Relaxed crystal structures

NbPd6Ag (P4/mmm), relaxed in r2SCAN:
{"group": "P4/mmm", "cell": {"a": 3.95, "c": 7.887}, "sites": [["Nb", "1a", 0, 0, 0], ["Pd", "1c", 0.5, 0.5, 0], ["Pd", "1d", 0.5, 0.5, 0.5], ["Pd", "4i", 0, 0.5, 0.24], ["Ag", "1b", 0, 0, 0.5]]}

NbPd6Ag (Cmmm), relaxed in r2SCAN:
{"group": "Cmmm", "cell": {"a": 7.69, "b": 5.643, "c": 5.671}, "sites": [["Nb", "2a", 0, 0, 0], ["Ag", "2c", 0.5, 0, 0.5], ["Pd", "2b", 0.5, 0, 0], ["Pd", "2d", 0, 0, 0.5], ["Pd", "8m", 0.25, 0.25, 0.2449]]}
